Relaxed structures: amorphous Si80B15Ge5 oxide

A learned potential made each cell by melting and quenching, and DFT then relaxed it at 0 K.

A cell of the glass, with its volume free (B6GeO67Si28), relaxed in r2SCAN+rVV10:
102
Lattice="11.2946 0 0 0 11.2946 0 0 0 11.2946" pbc="T T T"
Si 0.455 2.332 0
O 5.196 8.012 0.296
O 5.509 2.737 0.482
O 8.848 5.304 0.572
Si 3.591 8.002 0.587
O 10.444 1.67 0.659
O 6.615 5.307 0.718
O 3.702 4.534 0.815
O 9.467 8.838 1.001
O 5.588 0.279 1.072
O 8.029 1.038 1.154
O 1.369 2.795 1.238
Si 4.565 3.46 1.605
Si 7.812 5.398 1.878
Si 6.791 0.654 2.122
O 3.247 8.126 2.148
O 0.439 9.78 2.055
O 1.823 0.39 2.17
O 3.655 2.309 2.303
Si 2.087 1.966 2.427
Si 10.289 9.114 2.363
O 7.702 6.734 2.752
B 1.164 10.671 2.803
O 5.351 4.139 2.85
O 7.927 4.129 2.876
O 7.028 10.675 3.076
O 6.566 1.868 3.191
O 10.287 7.727 3.192
O 5.543 8.104 3.331
O 9.542 10.2 3.304
Si 6.624 3.435 3.581
Si 3.969 8.197 3.597
O 1.516 2.383 3.877
Si 6.868 7.451 3.945
Si 8.15 10.151 4.116
O 1 7.126 4.177
O 1.225 10.553 4.171
B 10.941 7.199 4.26
O 3.626 9.584 4.365
O 3.527 6.946 4.52
O 7.777 8.636 4.564
O 2.016 4.793 4.748
Si 2.126 6.356 5.052
O 6.441 6.415 5.103
Si 1.757 3.278 5.199
O 6.593 3.774 5.168
Si 2.417 10.252 5.224
O 10.313 6.769 5.392
O 8.297 11.05 5.442
O 2.932 0.248 6.031
O 3.11 2.807 5.966
Si 6.953 5.148 5.981
O 8.57 5.277 5.976
O 0.396 3.148 6.096
B 9.385 6.326 6.289
O 1.839 9.225 6.306
O 1.933 6.643 6.635
Si 3.427 1.522 6.89
Si 8.57 10.89 7.031
O 4.978 1.3 7.281
B 11.269 3.607 7.315
O 9.273 9.475 7.32
Si 1.694 8.052 7.393
O 6.275 5.246 7.452
O 9.281 6.891 7.53
O 9.566 0.757 7.582
O 9.973 3.486 7.746
O 7.282 2.394 7.82
O 7.129 11.058 7.786
O 0.229 8.172 8.036
O 0.871 4.284 8.095
Si 9.923 8.25 8.148
Si 6.309 1.123 8.167
O 2.633 1.825 8.283
Ge 8.955 2.229 8.32
O 2.817 8.186 8.55
Si 6.192 5.672 9.014
O 2.612 10.725 8.986
O 6.324 7.277 9.236
B 1.101 4.154 9.434
O 4.951 9.487 9.447
Si 3.322 9.388 9.503
Si 2.502 0.911 9.613
O 4.799 5.199 9.7
O 9.571 8.396 9.711
O 6.031 1.058 9.765
O 7.5 5.018 9.769
O 2.314 4.541 9.88
O 8.791 2.098 10.051
Si 5.98 8.497 10.249
O 0.186 3.569 10.279
O 1.11 1.178 10.351
O 3.644 1.161 10.729
Si 3.499 5.245 10.679
O 7.323 9.229 10.737
O 9.336 10.887 10.65
Si 8.932 9.333 10.855
Si 5.202 1.276 11.13
B 7.675 5.178 11.098
O 3.002 6.71 11.122
O 2.914 9.23 11.065
Si 9.116 1.076 11.265

A cell of the glass, with its volume free (B4Ge2O64Si27), relaxed in r2SCAN+rVV10:
97
Lattice="11.5398 0 0 0 11.5398 0 0 0 11.5398" pbc="T T T"
O 10.889 5.304 0.072
B 8.101 8.512 0.11
O 1.669 8.928 0.117
O 4.471 9.531 0.208
O 6.226 5.041 0.306
Ge 2.863 10.173 0.361
O 6.009 0.115 0.504
O 6.788 2.554 0.483
B 5.843 6.334 0.451
Si 1.654 7.41 0.676
Si 5.93 10.064 0.654
O 3.142 4.165 1.078
B 10.911 6.006 1.237
Si 6.514 3.861 1.375
O 0.234 7.064 1.385
O 8.196 8.039 1.388
O 5.898 6.957 1.682
O 2.871 7.232 1.721
O 2.613 10.894 1.94
B 3.979 4.316 2.153
O 6.21 9.566 2.179
O 5.167 3.649 2.251
O 7.745 4.325 2.277
O 10.1 5.635 2.27
Si 6.871 8.09 2.355
O 0.139 10.388 2.805
Si 9.153 4.57 3.017
O 9.841 3.123 3.17
O 3.634 5.155 3.183
Si 3.17 6.687 3.2
Si 1.67 10.791 3.251
O 9.648 0.556 3.516
O 9.346 9.56 3.827
Si 10.448 10.714 3.836
O 4.146 7.801 3.939
O 7.341 7.855 3.875
O 1.573 0.675 4.051
O 1.905 7.045 4.204
Si 9.676 1.98 4.298
O 2.275 9.733 4.341
O 8.861 5.101 4.514
Si 2.808 8.298 4.808
Si 8.486 8.597 4.777
O 11.038 2.017 5.195
O 8.317 2.212 5.184
Si 0.565 0.793 5.342
O 11.222 10.942 5.266
O 9.525 7.504 5.359
Si 9.145 6.003 5.803
O 7.807 9.419 5.988
O 6.583 3.928 6.394
O 5.148 6.238 6.375
O 3.097 8.111 6.378
Si 7.517 2.61 6.544
O 1.427 0.973 6.681
O 10.332 5.353 6.71
O 7.799 6.144 6.696
Si 6.399 5.406 7.018
O 5.485 8.772 7.033
O 6.476 1.488 7.06
Si 4.443 7.546 7.081
O 9.823 0.494 7.387
Si 6.954 9.316 7.36
O 8.659 2.884 7.695
O 6.862 10.735 8.086
Si 1.022 1.278 8.222
O 11.392 2.44 8.225
Si 9.822 1.936 8.265
Si 10.576 5.72 8.262
Si 6.135 0.589 8.357
O 7.666 8.356 8.443
O 9.95 7.185 8.478
O 4.545 0.359 8.637
O 6.131 5.424 8.634
O 4.104 7.113 8.602
Si 10.301 11.282 8.792
O 0.389 11.437 8.853
O 2.349 1.74 9.016
O 0.52 5.769 8.955
O 9.833 9.786 9.015
Si 9.103 8.349 9.161
O 10.111 4.52 9.335
Si 4.904 6.04 9.52
O 9.69 1.036 9.672
O 6.734 1.254 9.717
Si 3.517 0.922 9.779
O 3.963 4.769 9.928
Si 11.512 4.802 10.21
O 1.21 3.8 10.588
O 2.733 11.329 10.624
O 8.986 8.031 10.74
O 4.433 1.823 10.8
O 5.35 6.902 10.849
Ge 2.642 4.711 11.049
O 1.996 6.344 11.054
Si 6.003 1.461 11.151
O 7.109 9.395 11.273

A cell of the glass, with its volume free (B6Ge2O67Si27), relaxed in r2SCAN+rVV10:
102
Lattice="11.3423 0 0 0 11.3423 0 0 0 11.3423" pbc="T T T"
O 8.181 4.295 0.144
O 8.913 10.576 0.1
Si 7.943 9.295 0.202
O 2.172 1.006 0.257
O 8.546 1.943 0.273
O 10.909 0.823 0.429
O 11.01 5.12 0.639
O 4.224 10.718 0.572
Si 6.741 4.838 0.663
O 1.559 6.981 0.73
Si 9.326 0.618 0.803
Si 3.409 0.61 1.222
Ge 3.102 7.575 1.301
O 4.549 1.737 1.352
O 5.93 3.63 1.351
Si 0.65 5.953 1.602
B 4.784 3.015 1.735
O 7.003 6.06 1.652
O 7.845 8.602 1.653
O 3.872 6.206 2.065
O 8.771 0.357 2.333
O 1.609 4.908 2.399
Si 7.216 7.389 2.513
O 2.675 8.815 2.45
O 2.819 0.136 2.643
O 3.87 3.593 2.553
O 11.15 6.774 2.699
Si 3.155 4.98 2.867
O 5.781 7.858 3.098
B 8.007 0.996 3.271
O 8.186 2.354 3.411
Si 2.962 10.082 3.436
O 8.209 7.022 3.72
O 4.455 9.924 4.022
O 7.115 0.342 4.131
Si 11.312 7.288 4.225
O 10.996 8.882 4.209
Si 5.17 8.535 4.426
O 3.249 5.198 4.46
O 1.911 10.116 4.658
O 11.006 0.224 4.763
O 8.33 4.569 4.759
O 1.461 7.078 4.827
Si 8.364 2.979 4.901
Si 8.697 6.129 4.96
Si 0.347 10.099 5.022
O 10.281 6.421 5.129
O 4.061 7.598 5.136
Si 2.886 6.507 5.333
O 9.832 2.551 5.442
O 6.39 8.837 5.404
Si 6.476 0.83 5.594
O 4.831 0.918 5.709
O 7.207 2.283 5.833
Si 10.623 1.267 5.979
O 7.908 6.565 6.279
O 8.849 9.445 6.294
Si 7.246 9.467 6.592
O 0.09 9.83 6.623
O 6.832 11.034 6.728
O 0.596 1.721 6.766
B 4.184 1.196 6.907
O 2.823 6.06 6.875
O 9.706 0.453 7.048
Si 9.954 10.202 7.218
O 2.922 0.767 7.26
O 4.907 1.973 7.761
Si 7.945 7.035 7.806
O 7.1 8.453 7.879
Si 1.638 1.512 7.966
O 4.941 5.038 8.194
Si 3.625 5.982 8.26
O 9.475 7.269 8.3
O 2.061 3.01 8.395
O 7.387 5.831 8.696
O 4.173 7.441 8.668
O 9.831 9.817 8.772
Si 6.189 4.929 9.23
O 0.984 0.772 9.282
Ge 5.168 2.268 9.443
O 6.542 3.342 9.364
O 2.673 5.349 9.41
Si 9.788 8.341 9.469
O 2.071 8.63 9.542
O 4.426 9.916 9.454
Si 3.66 8.518 9.74
Si 2.438 3.783 9.759
O 11.221 8.098 10.133
O 5.684 0.797 10.19
B 0.943 8.947 10.227
O 3.826 3.074 10.287
O 8.581 8.208 10.531
O 10.217 3.332 10.69
O 5.872 5.411 10.748
Si 5.238 10.66 10.651
O 1.22 3.726 10.813
Si 0.861 0.368 10.879
O 6.494 9.762 11.049
O 0.875 10.093 10.967
B 11.267 4.074 11.136
B 8.958 3.203 11.262
O 4.022 8.034 11.257

A cell of the glass, with its volume free (B4Ge2O64Si27), relaxed in r2SCAN+rVV10:
97
Lattice="11.0499 0 0 0 11.0499 0 0 0 11.0499" pbc="T T T"
Si 8.175 2.151 0.04
O 0.68 1.594 0.073
Si 2.096 2.359 0.197
Si 5.852 3.744 0.198
O 3.159 1.152 0.444
O 8.822 3.562 0.584
Si 7.731 7.522 0.563
Si 4.926 8.738 0.697
O 4.385 3.489 0.753
O 8.798 8.752 0.761
O 8.542 0.922 0.984
O 3.099 5.663 1.012
O 1.161 7.359 0.968
O 4.838 10.316 1.104
O 6.302 8.001 1.158
O 8.43 6.224 1.262
O 6.591 4.513 1.435
O 2.016 3.307 1.52
O 3.656 8.134 1.462
Si 8.203 4.657 1.644
Si 3.706 0.283 1.688
Si 3.335 4.227 1.712
Si 2.558 7.015 1.725
B 8.483 0.235 2.15
O 2.54 10.474 2.484
O 7.297 10.807 2.623
O 4.241 1.346 2.82
O 9.641 0.038 2.851
O 10.429 2.305 3.091
O 8.768 4.308 3.138
B 10.58 0.943 3.239
O 3.794 4.455 3.248
O 2.489 6.696 3.334
O 5.073 6.782 3.645
O 0.606 0.488 3.91
O 6.477 8.681 3.911
Si 3.761 5.89 4.017
Si 1.893 10.599 3.983
Si 9.56 3.232 4.091
Si 6.796 10.246 4.059
Si 4.305 1.042 4.427
B 5.916 7.549 4.407
O 5.457 10.978 4.561
O 1.545 9.174 4.676
O 8.557 2.17 4.809
O 2.944 0.337 4.928
O 7.881 10.655 5.188
O 4.535 2.361 5.333
O 10.487 3.894 5.278
O 6.418 4.186 5.403
O 8.573 6.033 5.549
O 3.711 5.644 5.615
O 6.18 7.166 5.692
O 10.581 7.919 5.832
Si 8.052 1.057 5.88
Si 1.042 8.473 6.046
Ge 6.958 5.678 6.14
Si 5.729 2.957 6.244
O 6.715 1.707 6.509
Si 9.562 6.881 6.537
O 1.98 7.234 6.511
Si 10.604 4.148 6.894
Si 3.231 6.343 7.012
O 9.038 0.761 7.107
O 10.437 5.721 7.252
O 1.133 9.527 7.289
O 8.585 7.648 7.547
O 9.476 3.249 7.634
O 0.93 3.736 7.646
O 5.334 3.529 7.725
O 4.387 7.197 7.743
O 6.787 5.44 7.875
O 2.932 5.21 8.117
O 6.328 8.877 8.144
O 3.703 9.651 8.094
Si 9.515 1.754 8.275
B 5.982 4.49 8.48
Si 4.801 8.539 8.549
Si 2.151 9.51 8.56
O 10.947 1.164 8.699
Si 7.733 8.328 8.72
Si 1.771 4.391 8.882
O 2.056 8.071 9.348
O 8.598 9.579 9.304
O 1.805 10.727 9.549
O 8.614 1.806 9.593
O 5.864 4.549 9.841
O 0.922 5.454 9.801
O 2.318 3.219 9.868
O 10.428 7.853 9.943
Si 0.464 0.441 10.019
O 7.539 7.318 9.998
O 4.768 8.466 10.164
Ge 0.913 7.128 10.284
Si 9.637 9.173 10.487
O 10.591 10.411 10.768
O 6.567 2.317 11.046

A cell of the glass, with its volume free (B6GeO65Si27), relaxed in r2SCAN+rVV10:
99
Lattice="11.5648 0 0 0 11.5648 0 0 0 11.5648" pbc="T T T"
Si 9.959 6.97 0.139
O 9.886 10.572 0.081
O 10.513 5.453 0.219
Ge 1.542 2.064 0.274
O 8.341 6.858 0.26
O 0.382 0.787 0.474
Si 3.998 7.298 0.625
Si 6.857 10.006 0.696
O 5.531 6.823 0.973
Si 4.071 10.3 0.97
Si 10.627 0.114 1.077
O 3.602 8.783 1.092
O 10.317 8.036 1.328
O 2.904 6.435 1.395
Si 9.732 9.542 1.386
O 9.608 1.274 1.565
O 8.117 9.545 1.601
O 2.931 11.252 1.606
O 5.566 10.324 1.67
O 2.307 2.404 1.799
B 2.595 5.429 2.195
O 1.309 4.899 2.311
O 10.69 10.529 2.295
B 8.799 1.282 2.669
Si 2.13 3.588 2.907
O 3.466 4.565 2.888
Si 2.576 0.105 3.12
O 8.164 0.153 3.108
O 1.096 0.695 3.403
O 8.749 2.442 3.379
O 3.763 1.133 3.616
B 7.033 11.454 3.835
O 6.11 0.905 3.928
O 2.656 10.332 4.029
O 1.526 3.08 4.299
O 6.848 10.193 4.334
B 4.834 0.691 4.352
Si 0.843 1.66 4.691
Si 9.442 2.644 4.809
O 10.83 1.816 4.909
O 6.797 7.626 4.87
O 9.688 4.227 4.972
O 4.498 8.901 5.04
Si 6.126 9.045 5.214
Si 3.57 10.191 5.347
B 7.297 6.491 5.421
O 4.596 11.47 5.443
O 6.495 5.369 5.563
O 8.625 6.478 5.805
O 1.621 1.085 5.965
O 8.474 2.108 5.992
Si 9.463 5.171 6.264
O 4.124 4.464 6.608
O 2.688 10.346 6.7
Si 5.725 4.651 6.799
O 6.236 9.4 6.773
O 10.915 5.383 6.946
O 6.322 3.16 7.124
Si 2.148 0.236 7.232
Si 7.906 2.886 7.295
O 8.573 4.376 7.371
O 1.603 4.072 7.453
Si 0.086 4.325 7.947
Si 3.106 4.511 7.881
O 3.278 1.059 8.033
O 10.904 2.858 8.029
O 5.926 5.601 8.077
O 0.923 0.055 8.222
Si 5.64 9.029 8.219
O 4.094 8.471 8.347
O 3.04 6.021 8.417
O 10.866 9.522 8.504
O 8.396 2.089 8.614
O 6.594 7.806 8.68
O 3.666 3.479 9.017
B 6.347 6.496 8.988
O 5.812 10.437 8.976
Si 3.08 7.456 9.141
Si 9.932 2.141 9.157
O 1.528 7.943 9.225
Si 11.4 10.948 9.175
Si 3.676 1.894 9.365
O 0.013 4.973 9.429
O 10.386 0.616 9.476
Si 0.139 8.661 9.66
O 5.148 1.348 9.819
Si 5.561 11.397 10.235
O 6.5 6.109 10.275
O 10.659 7.656 10.392
O 0.577 10.091 10.398
O 10.015 3.106 10.469
O 2.614 1.606 10.566
O 3.735 7.214 10.6
Si 11.092 4.288 10.823
O 4.269 10.765 11.007
O 6.856 11.296 11.242
O 6.586 8.726 11.277
O 0.823 3.586 11.454
Si 6.779 7.121 11.512

A cell of the glass, with its volume free (B4Ge2O64Si27), relaxed in r2SCAN+rVV10:
97
Lattice="11.319 0 0 0 11.319 0 0 0 11.319" pbc="T T T"
B 8.678 2.34 0.119
O 7.477 2.905 0.486
O 9.862 2.677 0.747
Si 6.52 9.34 0.731
Si 11.244 3.522 0.758
Si 0.98 9.014 0.898
O 5.01 8.894 1.039
O 2.549 9.209 0.97
Si 10.763 6.398 1.061
O 7.418 8.065 1.07
O 5.02 1.888 1.228
O 1.272 2.96 1.461
O 0.487 7.574 1.469
O 11.157 4.927 1.571
Si 9.981 10.365 1.591
O 6.937 10.639 1.605
Si 6.385 2.689 1.652
O 0.271 10.223 1.735
O 9.351 6.606 1.789
B 4.035 1.44 2.079
O 6.019 4.151 2.222
O 3.44 4.805 2.214
O 9.256 0.333 2.25
Si 8.43 7.815 2.288
O 3.823 0.117 2.405
O 9.349 9.13 2.43
Si 2.33 3.613 2.523
Si 7.686 0.238 2.711
O 7.101 1.743 2.763
O 3.224 2.297 2.771
Si 4.835 4.829 3.093
O 5.337 6.285 3.601
O 7.665 7.527 3.668
B 3.619 0.056 3.769
O 1.532 4.188 3.809
O 7.433 10.929 4.183
O 4.624 3.883 4.392
O 2.587 10.736 4.401
O 4.568 0.747 4.495
Si 6.487 6.896 4.577
B 7.406 0.353 5.331
Si 1.549 4.833 5.283
O 2.237 6.328 5.446
O 7.175 5.731 5.486
O 5.79 8.054 5.518
O 8.402 1.242 5.567
O 0.027 4.99 5.804
Ge 4.15 3.755 6.047
Si 2.396 10.527 6.019
Si 4.859 0.77 6.087
O 6.372 0.201 6.232
O 2.411 3.801 6.22
O 8.775 3.712 6.323
O 2.314 8.936 6.26
O 1.123 0.003 6.624
O 4.808 2.28 6.685
Si 8.047 5.109 6.706
Si 1.972 7.417 6.652
O 3.7 11.175 6.748
Si 8.882 2.175 6.804
O 4.778 5.176 6.79
O 10.048 10.328 6.803
Si 10.846 5.937 7.032
O 9.255 6.156 6.997
O 0.369 7.328 6.974
O 7.96 8.765 7.017
Ge 6.246 8.511 7.149
O 10.373 1.628 7.203
Si 11.045 0.151 7.418
Si 8.986 9.67 7.839
O 7.054 4.889 7.999
O 2.848 7.029 7.96
O 7.863 2.09 8.058
Si 5.589 5.607 8.118
O 5.484 9.778 8.055
O 5.913 7.18 8.187
O 11.243 5.175 8.387
O 8.255 10.905 8.58
O 9.791 8.904 9.028
O 11.168 11.129 9.029
Si 7.681 0.961 9.19
O 4.516 5.428 9.34
Si 3.244 6.472 9.439
O 6.101 0.656 9.483
Si 5.555 10.431 9.537
Si 0.404 5.283 9.901
O 1.951 5.723 10.043
Si 10.644 9.902 9.996
O 4.115 10.268 10.29
O 8.628 1.416 10.433
O 3.636 7.687 10.411
O 0.252 3.801 10.519
O 6.637 9.634 10.462
O 0.593 9.129 10.632
O 10.759 6.3 10.749
Si 3.797 9.016 11.309
O 9.72 10.312 11.291
